Relaxed structures from a DFT study of F at the coincidence interface of Ir(111) with β-Si3N4(0001)

They can include metastable forms and reference structures, such as a clean host or a free molecule. Learned potentials proposed many of the starting structures, and made any amorphous part.

A slab (FIr125N96Si72), relaxed in r2SCAN with the first 67 atoms held:
294
Lattice="13.5935 0 0 -6.7967 11.7723 0 0 0 34.08" pbc="T T F"
N 4.512 0.007 15.265
N 11.263 1.143 15.309
N 2.021 1.412 15.267
N 6.974 1.462 15.267
Si 5.238 1.579 15.294
N 4.63 4.959 15.343
N 0.153 5.286 15.309
N 8.916 5.365 15.309
N -2.256 8.92 15.267
N 1.944 9.202 15.343
N 6.962 9.406 15.343
Si -1.286 10.365 15.294
Si -4.009 11.622 15.294
Si -1.24 2.526 15.41
Si 9.57 3.73 15.41
Si -1.59 5.539 15.41
Si 5.612 6.444 15.424
Si 2.74 7.608 15.424
Si 5.184 9.514 15.424
N 11.308 3.931 15.517
N 4.512 7.856 15.495
Si 10.638 0.276 16.682
Si 7.883 1.437 16.733
Si 1.588 2.211 16.733
N 4.718 2.366 16.71
N 2.419 3.825 16.675
Si 4.221 4.007 16.731
Si 1.216 5.178 16.682
Si 8.479 6.34 16.682
N 6.784 6.451 16.665
N 2.16 6.59 16.665
N -4.545 8.058 16.675
Si -2.731 8.146 16.733
Si 7.99 9.528 16.731
Si 1.325 10.032 16.731
N -0.345 10.422 16.71
N 4.593 10.525 16.665
N -4.431 10.778 16.71
N 2.068 11.683 16.675
N -0.155 2.509 16.801
N 9.012 2.798 16.801
N -2.118 6.487 16.801
Ir 4.514 1.592 18.641
Ir 10.074 1.666 18.585
Ir 0.295 3.995 18.585
Ir 9.963 6.134 18.585
Ir -3.658 10.989 18.641
Ir -0.913 10.986 18.641
Ir -0.835 1.588 18.661
Ir 8.554 3.848 18.661
Ir 7.115 6.255 18.73
Ir -0.98 6.359 18.661
Ir 1.825 6.401 18.73
Ir 4.596 10.91 18.73
Ir 11.308 3.931 18.84
Ir 3.032 3.961 18.783
Ir 5.827 3.951 18.783
Ir 8.624 8.521 18.783
Ir 0.473 8.669 18.783
Ir 7.236 10.947 18.783
Ir 1.879 11.084 18.783
Ir 1.815 1.53 18.889
Ir 7.179 1.582 18.889
Ir 4.49 6.31 18.857
Ir 3.184 8.647 18.857
Ir 5.862 8.61 18.857
Ir -2.255 8.682 18.889
F 4.818 2.413 5.383
N 4.521 0.015 6.522
N 11.302 3.928 6.527
N 4.517 7.883 6.52
N 11.295 1.083 6.729
N 2.015 1.421 6.732
N 6.982 1.452 6.745
Si 5.352 1.649 6.654
N 4.443 5.081 6.748
N 0.181 5.338 6.731
N 8.859 5.369 6.733
N -2.269 8.937 6.735
N 2.063 9.297 6.726
N 6.99 9.266 6.724
Si 2.846 0.061 6.933
Si 12.12 2.438 6.959
Si 9.596 3.963 6.957
Si -1.405 5.381 6.96
Si 5.33 6.39 6.954
Si 2.818 7.902 6.955
Si 5.406 9.326 6.951
Si -1.486 10.326 6.953
Si 4.006 4.108 8.049
N 9.049 0.002 8.098
Si 10.798 0.195 8.067
Si 7.983 1.42 8.055
Si 1.53 2.315 8.056
N 4.737 2.488 8.101
N 2.241 3.932 8.094
Si 1.209 5.359 8.062
Si 8.331 6.249 8.064
N 9.05 7.861 8.091
Si -2.784 8.052 8.057
Si 8.016 9.294 8.056
Si 1.525 10.167 8.061
N -4.503 10.725 8.142
N -0.262 2.542 8.166
N 9.09 2.866 8.169
N -2.092 6.385 8.166
N 6.547 6.467 8.161
N 2.279 6.807 8.161
N 4.715 10.319 8.164
N -0.25 10.387 8.152
N 4.51 0.011 9.544
Si 5.267 1.648 9.532
N 11.335 1.018 9.59
N 1.973 1.447 9.581
N 7.03 1.48 9.58
Si -1.249 2.473 9.627
Si 9.522 3.765 9.624
N 11.309 3.934 9.579
N 4.532 4.948 9.584
N 0.229 5.415 9.589
N 8.771 5.371 9.588
Si -1.535 5.562 9.626
Si 5.545 6.39 9.619
Si 2.727 7.691 9.623
N 4.513 7.858 9.567
N -2.257 8.866 9.584
N 1.98 9.293 9.587
N 7.026 9.334 9.582
Si 5.264 9.484 9.622
Si -1.247 10.329 9.603
Si -4.064 11.616 9.598
N 9.048 0.006 11.038
Si 10.809 0.187 11.014
Si 8.004 1.444 10.999
Si 1.525 2.319 11.003
N 4.754 2.494 10.999
N 2.25 3.935 11.039
Si 4.019 4.11 11.004
Si 1.212 5.37 11.013
Si 8.315 6.239 11.012
N 9.041 7.856 11.039
Si -2.789 8.038 11.004
Si 8.001 9.293 11.011
Si 1.526 10.16 11.013
N -0.243 10.331 11.03
N -4.562 10.739 11.025
N -0.25 2.492 11.057
N 9.044 2.892 11.056
N -2.053 6.415 11.057
N 6.546 6.413 11.05
N 2.244 6.818 11.053
N 4.748 10.34 11.052
N 4.512 0.007 12.442
N 7.012 1.466 12.449
Si 5.237 1.631 12.428
Si -1.244 10.343 12.449
Si -4.05 11.598 12.447
N 11.326 1.044 12.464
N 2 1.444 12.451
Si -1.246 2.494 12.493
Si 9.543 3.752 12.492
N 11.309 3.932 12.523
N 4.532 4.97 12.467
N 0.21 5.389 12.463
N 8.799 5.363 12.463
Si -1.557 5.551 12.493
Si 5.556 6.42 12.49
Si 2.75 7.668 12.493
N 4.513 7.855 12.513
N -2.272 8.887 12.452
N 2.009 9.282 12.47
N 6.999 9.312 12.469
Si 5.231 9.475 12.492
N 9.048 -0.001 13.949
Si 10.815 0.192 13.889
Si 8.01 1.449 13.872
Si 1.516 2.319 13.873
N -0.255 2.485 13.943
N 4.745 2.495 13.879
N 9.041 2.899 13.943
N 2.252 3.94 13.95
Si 4.035 4.115 13.896
Si 1.202 5.373 13.889
Si 8.317 6.229 13.889
N -2.046 6.413 13.943
N 6.558 6.426 13.928
N 2.251 6.798 13.929
N 9.033 7.855 13.949
Si -2.788 8.029 13.874
Si 7.989 9.308 13.898
Si 1.516 10.141 13.899
N -0.243 10.334 13.887
N 4.727 10.343 13.928
N -4.557 10.735 13.885
Ir 11.318 0.818 20.845
Ir 0.403 5.489 20.846
Ir 8.611 5.475 20.846
Ir 0.423 0.787 20.996
Ir 3.198 0.764 20.951
Ir 5.829 0.762 20.952
Ir 8.602 0.817 21.021
Ir -0.931 3.137 21.003
Ir 1.762 3.138 21.019
Ir 4.486 3.135 20.956
Ir 9.948 3.147 21.003
Ir 7.238 3.154 20.995
Ir -2.279 5.496 21.003
Ir 3.111 5.494 20.97
Ir 5.866 5.466 20.984
Ir -3.623 7.824 21.019
Ir -0.919 7.839 20.997
Ir 7.252 7.817 20.969
Ir 1.772 7.871 20.982
Ir 4.512 7.851 21.02
Ir -4.984 10.186 20.954
Ir 0.443 10.232 20.955
Ir 3.172 10.243 20.971
Ir 5.9 10.217 20.984
Ir -2.286 10.257 20.953
Ir 1.791 0 23.196
Ir 4.513 0.003 23.216
Ir 7.231 0.009 23.179
Ir 0.422 2.35 23.202
Ir 3.149 2.354 23.179
Ir 5.87 2.363 23.197
Ir 8.591 2.372 23.204
Ir 11.304 2.352 23.186
Ir -0.918 4.71 23.183
Ir 1.794 4.722 23.188
Ir 4.5 4.707 23.186
Ir 7.221 4.724 23.196
Ir 9.948 4.72 23.184
Ir -2.273 7.059 23.203
Ir 0.449 7.069 23.196
Ir 3.143 7.075 23.193
Ir 5.87 7.054 23.193
Ir 8.582 7.062 23.189
Ir -3.638 9.418 23.178
Ir -0.92 9.42 23.197
Ir 1.795 9.435 23.186
Ir 4.526 9.425 23.194
Ir 7.243 9.414 23.186
Ir 3.159 11.771 23.188
Ir 5.868 11.762 23.196
Ir 1.792 1.57 25.412
Ir 4.506 1.572 25.39
Ir 7.228 1.578 25.413
Ir 9.953 1.58 25.392
Ir 12.666 1.572 25.403
Ir 0.428 3.929 25.391
Ir 3.143 3.927 25.394
Ir 5.871 3.93 25.4
Ir 8.59 3.933 25.403
Ir 11.309 3.928 25.403
Ir -0.921 6.28 25.403
Ir 1.788 6.281 25.404
Ir 4.511 6.282 25.402
Ir 7.236 6.278 25.404
Ir 9.953 6.277 25.393
Ir -2.279 8.637 25.412
Ir 0.436 8.636 25.4
Ir 3.154 8.639 25.401
Ir 5.874 8.635 25.402
Ir 8.598 8.629 25.394
Ir -3.638 10.987 25.39
Ir -0.924 10.998 25.39
Ir 1.798 11.001 25.395
Ir 4.514 10.998 25.404
Ir 7.23 10.991 25.4
Ir 0.436 0.785 27.581
Ir 3.156 0.786 27.575
Ir 5.87 0.786 27.576
Ir 8.591 0.794 27.574
Ir 11.305 0.787 27.575
Ir -0.929 3.146 27.576
Ir 1.788 3.139 27.572
Ir 4.513 3.146 27.56
Ir 7.228 3.143 27.579
Ir 9.954 3.146 27.577
Ir -2.284 5.491 27.576
Ir 0.439 5.495 27.576
Ir 3.15 5.498 27.569
Ir 5.871 5.494 27.576
Ir 8.591 5.501 27.576
Ir -3.638 7.85 27.573
Ir 7.232 7.848 27.568
Ir -0.925 7.855 27.578
Ir 1.79 7.852 27.575
Ir 4.513 7.852 27.576
Ir -5.006 10.206 27.56
Ir -2.284 10.209 27.577
Ir 0.438 10.204 27.56
Ir 3.155 10.209 27.569
Ir 5.876 10.21 27.575

A slab (FIr125N96Si72), relaxed in r2SCAN with the first 67 atoms held:
294
Lattice="13.5935 0 0 -6.7967 11.7723 0 0 0 34.08" pbc="T T F"
N 4.512 0.007 15.265
N 11.263 1.143 15.309
N 2.021 1.412 15.267
N 6.974 1.462 15.267
Si 5.238 1.579 15.294
N 4.63 4.959 15.343
N 0.153 5.286 15.309
N 8.916 5.365 15.309
N -2.256 8.92 15.267
N 1.944 9.202 15.343
N 6.962 9.406 15.343
Si -1.286 10.365 15.294
Si -4.009 11.622 15.294
Si -1.24 2.526 15.41
Si 9.57 3.73 15.41
Si -1.59 5.539 15.41
Si 5.612 6.444 15.424
Si 2.74 7.608 15.424
Si 5.184 9.514 15.424
N 11.308 3.931 15.517
N 4.512 7.856 15.495
Si 10.638 0.276 16.682
Si 7.883 1.437 16.733
Si 1.588 2.211 16.733
N 4.718 2.366 16.71
N 2.419 3.825 16.675
Si 4.221 4.007 16.731
Si 1.216 5.178 16.682
Si 8.479 6.34 16.682
N 6.784 6.451 16.665
N 2.16 6.59 16.665
N -4.545 8.058 16.675
Si -2.731 8.146 16.733
Si 7.99 9.528 16.731
Si 1.325 10.032 16.731
N -0.345 10.422 16.71
N 4.593 10.525 16.665
N -4.431 10.778 16.71
N 2.068 11.683 16.675
N -0.155 2.509 16.801
N 9.012 2.798 16.801
N -2.118 6.487 16.801
Ir 4.514 1.592 18.641
Ir 10.074 1.666 18.585
Ir 0.295 3.995 18.585
Ir 9.963 6.134 18.585
Ir -3.658 10.989 18.641
Ir -0.913 10.986 18.641
Ir -0.835 1.588 18.661
Ir 8.554 3.848 18.661
Ir 7.115 6.255 18.73
Ir -0.98 6.359 18.661
Ir 1.825 6.401 18.73
Ir 4.596 10.91 18.73
Ir 11.308 3.931 18.84
Ir 3.032 3.961 18.783
Ir 5.827 3.951 18.783
Ir 8.624 8.521 18.783
Ir 0.473 8.669 18.783
Ir 7.236 10.947 18.783
Ir 1.879 11.084 18.783
Ir 1.815 1.53 18.889
Ir 7.179 1.582 18.889
Ir 4.49 6.31 18.857
Ir 3.184 8.647 18.857
Ir 5.862 8.61 18.857
Ir -2.255 8.682 18.889
N 4.512 0.007 6.501
N 11.309 3.932 6.519
N 4.512 7.856 6.519
N 11.291 1.086 6.722
N 2.058 1.45 6.714
N 6.988 1.412 6.714
N 4.492 5.014 6.718
N 0.188 5.339 6.722
N 8.853 5.37 6.722
N -2.307 8.933 6.714
N 2.061 9.293 6.718
N 6.983 9.259 6.718
Si 2.811 0.054 6.941
Si 5.403 1.457 6.941
Si -1.474 10.283 6.941
Si 12.12 2.437 6.958
Si 9.609 3.977 6.958
Si -1.396 5.381 6.958
Si 5.325 6.362 6.957
Si 2.813 7.898 6.957
Si 5.399 9.306 6.957
N 9.045 0.006 8.084
Si 10.8 0.193 8.063
Si 8.006 1.433 8.055
Si 1.531 2.321 8.055
N 4.71 2.466 8.139
N 2.247 3.933 8.084
Si 4.002 4.121 8.058
Si 1.207 5.36 8.063
Si 8.326 6.242 8.063
N 9.041 7.855 8.085
Si -2.797 8.041 8.055
Si 8.002 9.281 8.058
Si 1.533 10.165 8.058
N -0.255 10.38 8.139
N -4.512 10.722 8.139
N -0.256 2.537 8.157
N 9.087 2.872 8.157
N -2.091 6.386 8.157
N 6.541 6.459 8.157
N 2.288 6.797 8.158
N 4.707 10.311 8.157
N 4.512 0.007 9.529
N 11.335 1.014 9.582
N 1.973 1.447 9.571
N 7.028 1.486 9.571
Si 5.262 1.638 9.603
Si -1.248 2.469 9.625
Si 9.524 3.765 9.625
N 11.309 3.932 9.56
N 4.535 4.943 9.579
N 0.229 5.412 9.582
N 8.77 5.368 9.582
Si -1.536 5.561 9.625
Si 5.549 6.394 9.625
Si 2.728 7.689 9.625
N 4.512 7.856 9.559
N -2.262 8.861 9.571
N 1.978 9.292 9.579
N 7.023 9.331 9.579
Si 5.26 9.484 9.625
Si -1.247 10.315 9.603
Si -4.072 11.614 9.603
N 9.046 0.005 11.026
Si 10.808 0.187 11.016
Si 8.008 1.441 11.005
Si 1.522 2.319 11.005
N -0.25 2.49 11.048
N 4.748 2.501 11.02
N 9.043 2.89 11.048
N 2.247 3.935 11.026
Si 4.01 4.12 11.016
Si 1.208 5.37 11.016
Si 8.316 6.237 11.016
N -2.053 6.414 11.048
N 6.547 6.411 11.047
N 2.243 6.816 11.047
N 9.04 7.854 11.026
Si -2.792 8.035 11.005
Si 7.998 9.288 11.016
Si 1.528 10.158 11.016
N -0.244 10.328 11.02
N 4.746 10.34 11.047
N -4.563 10.738 11.02
N 4.512 0.007 12.428
N 2 1.444 12.445
N 7.012 1.464 12.445
N -2.273 8.886 12.445
N 11.325 1.044 12.459
Si 5.238 1.629 12.451
Si -1.246 2.493 12.494
Si 9.543 3.751 12.494
N 11.309 3.931 12.508
N 4.529 4.974 12.465
N 0.208 5.389 12.459
N 8.8 5.361 12.459
Si -1.558 5.551 12.494
Si 5.557 6.423 12.495
Si 2.749 7.667 12.495
N 4.512 7.856 12.501
N 2.008 9.282 12.465
N 6.999 9.311 12.465
Si 5.23 9.477 12.495
Si -1.243 10.34 12.451
Si -4.052 11.598 12.451
Si 10.815 0.194 13.895
Si 8.011 1.446 13.879
Si 1.517 2.318 13.879
N -0.255 2.484 13.935
N 4.743 2.499 13.879
N 9.041 2.897 13.935
N 2.251 3.941 13.937
Si 4.031 4.121 13.905
Si 1.199 5.372 13.895
Si 8.319 6.228 13.895
N -2.047 6.413 13.935
N 6.559 6.425 13.922
N 2.25 6.797 13.922
N 9.033 7.855 13.936
Si -2.789 8.03 13.879
Si 7.987 9.307 13.905
Si 1.518 10.139 13.905
N -0.243 10.333 13.878
N 4.727 10.344 13.922
N -4.558 10.734 13.878
N 2.252 11.771 13.937
Ir 11.319 0.817 20.842
Ir 0.403 5.487 20.846
Ir 8.612 5.475 20.844
Ir 0.423 0.785 20.995
Ir 3.198 0.764 20.95
Ir 5.829 0.761 20.951
Ir 8.603 0.817 21.021
Ir -0.931 3.136 21.004
Ir 1.762 3.137 21.018
Ir 4.486 3.136 20.955
Ir 9.948 3.146 21.003
Ir 7.238 3.154 20.995
Ir -2.278 5.497 21.005
Ir 3.112 5.493 20.97
Ir 5.866 5.466 20.983
Ir -3.621 7.823 21.021
Ir -0.919 7.839 21
Ir 7.251 7.817 20.969
Ir 1.77 7.869 20.984
Ir 4.513 7.851 21.019
Ir -4.986 10.185 20.952
Ir 0.443 10.23 20.957
Ir 3.173 10.243 20.972
Ir 5.899 10.217 20.985
Ir -2.284 10.255 20.954
Ir 4.514 0.001 23.216
Ir 7.23 0.007 23.178
Ir 0.423 2.352 23.204
Ir 3.15 2.353 23.179
Ir 5.87 2.362 23.195
Ir 8.591 2.371 23.203
Ir 11.303 2.354 23.19
Ir -0.917 4.708 23.179
Ir 1.793 4.722 23.187
Ir 4.5 4.707 23.185
Ir 7.222 4.724 23.194
Ir 9.949 4.72 23.184
Ir -2.272 7.06 23.21
Ir 0.447 7.069 23.202
Ir 3.141 7.076 23.192
Ir 5.87 7.053 23.192
Ir 8.583 7.062 23.189
Ir -3.642 9.421 23.172
Ir -0.92 9.418 23.202
Ir 1.798 9.437 23.182
Ir 4.524 9.424 23.196
Ir 7.244 9.412 23.188
Ir -5.004 11.771 23.198
Ir 3.158 11.771 23.191
Ir 5.868 11.762 23.194
Ir 1.791 1.569 25.41
Ir 4.506 1.571 25.387
Ir 7.228 1.578 25.409
Ir 9.953 1.58 25.39
Ir 12.666 1.57 25.399
Ir 0.425 3.93 25.386
Ir 3.143 3.926 25.391
Ir 5.871 3.93 25.399
Ir 8.589 3.932 25.4
Ir 11.311 3.928 25.399
Ir -0.922 6.294 25.437
Ir 1.787 6.282 25.404
Ir 4.511 6.281 25.399
Ir 7.236 6.277 25.4
Ir 9.954 6.278 25.393
Ir -2.267 8.63 25.44
Ir 0.424 8.63 25.43
Ir 3.153 8.64 25.395
Ir 5.874 8.635 25.399
Ir 8.6 8.629 25.39
Ir -3.638 10.983 25.385
Ir -0.923 10.996 25.391
Ir 1.798 10.999 25.391
Ir 4.516 10.998 25.401
Ir 7.229 10.99 25.397
Ir 0.436 0.783 27.579
Ir 3.155 0.786 27.573
Ir 5.87 0.789 27.577
Ir 8.592 0.794 27.572
Ir 11.307 0.785 27.572
Ir -0.928 3.144 27.574
Ir 1.789 3.136 27.571
Ir 4.515 3.145 27.557
Ir 7.228 3.143 27.576
Ir 9.954 3.143 27.575
Ir -2.301 5.468 27.57
Ir 0.458 5.472 27.57
Ir 3.153 5.495 27.57
Ir 5.871 5.492 27.573
Ir 8.588 5.498 27.577
Ir -3.667 7.846 27.569
Ir 1.82 7.848 27.57
Ir 7.231 7.847 27.567
Ir -0.929 7.853 27.644
Ir 4.515 7.851 27.575
Ir -5.007 10.206 27.559
Ir -2.294 10.233 27.572
Ir 0.449 10.228 27.555
Ir 3.157 10.209 27.567
Ir 5.876 10.21 27.572
F -0.913 7.839 29.588

A slab (FIr125N96Si72), relaxed in r2SCAN with the first 67 atoms held:
294
Lattice="13.5935 0 0 -6.7967 11.7723 0 0 0 34.08" pbc="T T F"
N 4.512 0.007 15.265
N 11.263 1.143 15.309
N 2.021 1.412 15.267
N 6.974 1.462 15.267
Si 5.238 1.579 15.294
N 4.63 4.959 15.343
N 0.153 5.286 15.309
N 8.916 5.365 15.309
N -2.256 8.92 15.267
N 1.944 9.202 15.343
N 6.962 9.406 15.343
Si -1.286 10.365 15.294
Si -4.009 11.622 15.294
Si -1.24 2.526 15.41
Si 9.57 3.73 15.41
Si -1.59 5.539 15.41
Si 5.612 6.444 15.424
Si 2.74 7.608 15.424
Si 5.184 9.514 15.424
N 11.308 3.931 15.517
N 4.512 7.856 15.495
Si 10.638 0.276 16.682
Si 7.883 1.437 16.733
Si 1.588 2.211 16.733
N 4.718 2.366 16.71
N 2.419 3.825 16.675
Si 4.221 4.007 16.731
Si 1.216 5.178 16.682
Si 8.479 6.34 16.682
N 6.784 6.451 16.665
N 2.16 6.59 16.665
N -4.545 8.058 16.675
Si -2.731 8.146 16.733
Si 7.99 9.528 16.731
Si 1.325 10.032 16.731
N -0.345 10.422 16.71
N 4.593 10.525 16.665
N -4.431 10.778 16.71
N 2.068 11.683 16.675
N -0.155 2.509 16.801
N 9.012 2.798 16.801
N -2.118 6.487 16.801
Ir 4.514 1.592 18.641
Ir 10.074 1.666 18.585
Ir 0.295 3.995 18.585
Ir 9.963 6.134 18.585
Ir -3.658 10.989 18.641
Ir -0.913 10.986 18.641
Ir -0.835 1.588 18.661
Ir 8.554 3.848 18.661
Ir 7.115 6.255 18.73
Ir -0.98 6.359 18.661
Ir 1.825 6.401 18.73
Ir 4.596 10.91 18.73
Ir 11.308 3.931 18.84
Ir 3.032 3.961 18.783
Ir 5.827 3.951 18.783
Ir 8.624 8.521 18.783
Ir 0.473 8.669 18.783
Ir 7.236 10.947 18.783
Ir 1.879 11.084 18.783
Ir 1.815 1.53 18.889
Ir 7.179 1.582 18.889
Ir 4.49 6.31 18.857
Ir 3.184 8.647 18.857
Ir 5.862 8.61 18.857
Ir -2.255 8.682 18.889
N -2.266 3.932 6.525
N 4.504 7.946 6.509
N -2.306 11.708 6.482
N 11.299 1.096 6.737
N 6.973 1.348 6.709
N 2.011 1.418 6.705
N 4.351 5.175 6.677
N 0.23 5.315 6.737
N 8.869 5.381 6.727
N -2.297 8.869 6.701
N 2.035 9.307 6.715
N 6.992 9.314 6.718
Si 2.797 0.041 6.941
Si 5.318 6.449 6.915
Si -1.485 10.228 6.934
Si 5.388 1.36 6.952
Si 12.144 2.439 6.966
Si 9.619 3.983 6.955
Si -1.357 5.37 6.958
Si 2.812 7.923 6.951
Si 5.407 9.366 6.952
Si 7.988 1.441 8.05
F 6.154 3.995 7.961
Si 4.421 4.099 8.026
N 9.037 0.015 8.097
Si 10.791 0.211 8.073
Si 1.59 2.344 8.054
N 4.552 2.268 8.132
N 9.091 2.869 8.15
N 2.347 3.928 8.094
Si 1.291 5.329 8.056
Si 8.295 6.244 8.054
N 6.524 6.576 8.148
N 9.038 7.849 8.091
Si -2.798 8.007 8.052
Si 8.003 9.281 8.061
Si 1.521 10.173 8.057
N -0.271 10.354 8.141
N -0.233 2.542 8.169
N -2.067 6.368 8.157
N 2.284 6.83 8.161
N 4.71 10.34 8.173
N -4.504 10.711 8.151
N 11.33 1.027 9.594
N 1.976 1.431 9.583
N 7.014 1.469 9.573
Si 5.238 1.586 9.596
Si -1.238 2.473 9.623
Si 9.517 3.769 9.614
N 11.31 3.93 9.572
N 4.545 4.99 9.612
N 0.251 5.399 9.579
N 8.756 5.37 9.579
Si -1.512 5.55 9.62
Si 5.551 6.431 9.62
Si 2.726 7.699 9.623
N 4.505 7.883 9.581
N -2.26 8.834 9.571
N 1.978 9.304 9.583
N 7.022 9.341 9.587
Si 5.258 9.5 9.627
Si -1.25 10.284 9.606
Si -4.073 11.601 9.61
N -2.288 11.729 9.571
N 9.043 0.01 11.041
Si 10.806 0.195 11.017
Si 8 1.445 10.995
Si 1.527 2.312 10.999
N 4.742 2.49 11.011
N 9.038 2.893 11.047
N 2.251 3.931 11.034
Si 4.016 4.126 10.994
Si 1.216 5.37 11.008
Si 8.311 6.239 11.009
N 9.042 7.852 11.039
Si -2.79 8.023 11.002
Si 7.996 9.285 11.016
Si 1.528 10.162 11.014
N -0.243 10.314 11.027
N -4.566 10.73 11.035
N -0.247 2.489 11.058
N -2.044 6.406 11.05
N 6.552 6.443 11.055
N 2.241 6.822 11.053
N 4.747 10.351 11.059
N 4.512 0.006 12.445
N 7.009 1.466 12.447
Si 5.235 1.631 12.442
N -2.272 8.882 12.447
Si -1.245 10.338 12.448
N 11.323 1.048 12.467
N 2 1.441 12.452
Si -1.245 2.494 12.492
Si 9.542 3.751 12.487
N 11.308 3.93 12.521
N 4.534 4.971 12.466
N 0.212 5.387 12.462
N 8.798 5.361 12.46
Si -1.554 5.546 12.49
Si 5.557 6.426 12.49
Si 2.75 7.668 12.493
N 4.511 7.858 12.517
N 2.012 9.285 12.47
N 6.997 9.311 12.473
Si 5.228 9.478 12.495
Si -4.051 11.596 12.452
N 9.047 0 13.95
Si 10.814 0.194 13.89
Si 8.01 1.449 13.871
Si 1.516 2.319 13.873
N -0.255 2.485 13.944
N 4.743 2.498 13.884
N 9.04 2.899 13.94
N 2.253 3.941 13.947
Si 4.034 4.119 13.894
Si 1.201 5.373 13.888
Si 8.316 6.227 13.887
N -2.045 6.411 13.941
N 6.558 6.426 13.929
N 2.25 6.798 13.929
N 9.033 7.854 13.949
Si -2.788 8.027 13.873
Si 7.988 9.306 13.9
Si 1.517 10.141 13.899
N -0.243 10.333 13.885
N 4.726 10.345 13.931
N -4.557 10.732 13.888
Ir 11.318 0.818 20.845
Ir 0.403 5.489 20.846
Ir 8.612 5.475 20.845
Ir 0.423 0.787 20.996
Ir 3.198 0.764 20.951
Ir 5.829 0.762 20.952
Ir 8.602 0.817 21.021
Ir -0.93 3.137 21.002
Ir 1.762 3.138 21.019
Ir 4.486 3.135 20.955
Ir 9.948 3.147 21.003
Ir 7.238 3.154 20.995
Ir -2.278 5.496 21.002
Ir 3.112 5.494 20.969
Ir 5.866 5.466 20.983
Ir -3.623 7.824 21.019
Ir -0.919 7.839 20.997
Ir 7.252 7.816 20.969
Ir 1.772 7.871 20.982
Ir 4.512 7.851 21.02
Ir -4.984 10.186 20.954
Ir 0.443 10.232 20.955
Ir 3.172 10.243 20.971
Ir 5.9 10.216 20.984
Ir -2.286 10.257 20.953
Ir 1.791 -0.001 23.196
Ir 4.513 0.003 23.216
Ir 7.231 0.009 23.178
Ir 0.423 2.35 23.202
Ir 3.149 2.354 23.179
Ir 5.87 2.362 23.197
Ir 8.591 2.371 23.204
Ir 11.304 2.352 23.186
Ir -0.918 4.709 23.183
Ir 1.794 4.721 23.188
Ir 4.5 4.707 23.186
Ir 7.221 4.723 23.196
Ir 9.948 4.719 23.184
Ir -2.272 7.059 23.203
Ir 0.45 7.069 23.196
Ir 3.143 7.075 23.193
Ir 5.87 7.053 23.192
Ir 8.582 7.062 23.189
Ir -3.638 9.418 23.178
Ir -0.92 9.42 23.197
Ir 1.795 9.435 23.186
Ir 4.526 9.425 23.194
Ir 7.243 9.414 23.186
Ir 3.159 11.771 23.188
Ir 5.868 11.761 23.195
Ir 1.792 1.57 25.412
Ir 4.506 1.571 25.39
Ir 7.228 1.578 25.412
Ir 9.953 1.58 25.392
Ir 12.666 1.571 25.403
Ir 0.428 3.928 25.391
Ir 3.143 3.926 25.393
Ir 5.871 3.93 25.4
Ir 8.59 3.932 25.403
Ir 11.309 3.928 25.402
Ir -0.921 6.28 25.403
Ir 1.789 6.281 25.404
Ir 4.511 6.282 25.402
Ir 7.236 6.278 25.404
Ir 9.953 6.277 25.393
Ir -2.279 8.637 25.412
Ir 0.436 8.636 25.4
Ir 3.154 8.639 25.401
Ir 5.874 8.635 25.402
Ir 8.598 8.629 25.394
Ir -3.638 10.987 25.39
Ir -0.924 10.998 25.39
Ir 1.798 11.001 25.395
Ir 4.514 10.998 25.404
Ir 7.23 10.99 25.4
Ir 0.437 0.784 27.581
Ir 3.157 0.786 27.575
Ir 5.87 0.786 27.576
Ir 8.591 0.794 27.574
Ir 11.306 0.786 27.575
Ir -0.928 3.146 27.575
Ir 1.788 3.138 27.572
Ir 4.514 3.145 27.559
Ir 7.229 3.143 27.578
Ir 9.954 3.146 27.576
Ir -2.284 5.491 27.576
Ir 0.439 5.495 27.576
Ir 3.15 5.498 27.569
Ir 5.872 5.493 27.576
Ir 8.591 5.5 27.576
Ir -3.637 7.849 27.573
Ir 7.232 7.848 27.568
Ir -0.925 7.854 27.578
Ir 1.79 7.851 27.575
Ir 4.513 7.852 27.576
Ir -5.006 10.205 27.56
Ir -2.284 10.209 27.577
Ir 0.438 10.204 27.559
Ir 3.155 10.208 27.568
Ir 5.876 10.209 27.575
